Relaxed surfaces of KBC2O6 (C2)

Miller indices refer to the conventional cell with roughly a = 6.9 Å, b = 4.8 Å, c = 7.0 Å, beta = 105.3°. A slab's termination, or an adsorbate's site, needn't be the most stable one. Unless it was free, the lattice is the bulk crystal's, which may come from another functional.

A (001) slab (2 B, 4 C, 2 K and 12 O atoms), relaxed in r2SCAN with the first 6 atoms held:
20
Lattice="4.1698 0 0 -1.5066 3.8882 0 0 0 29.193" pbc="T T F"
O 1.677 1.928 12.675
K -0.218 3.478 13.956
O 3.329 0.796 15.237
C -0.379 1.082 16.338
O 0.925 0.972 16.523
O 3.121 1.541 17.363
O -1.002 3.53 8.053
C 1.003 0.215 8.999
O 2.304 0.245 9.145
O 0.315 0.853 9.94
B 3.076 0.718 10.266
O 2.665 2.094 10.654
O 1.403 3.725 11.463
C 1.905 2.52 11.606
B 1.694 1.429 17.649
O 1.274 2.809 18.019
O 1.531 0.553 18.845
C 0.568 3.255 19.007
O 0.427 2.708 20.115
K -0.063 0.368 21.158
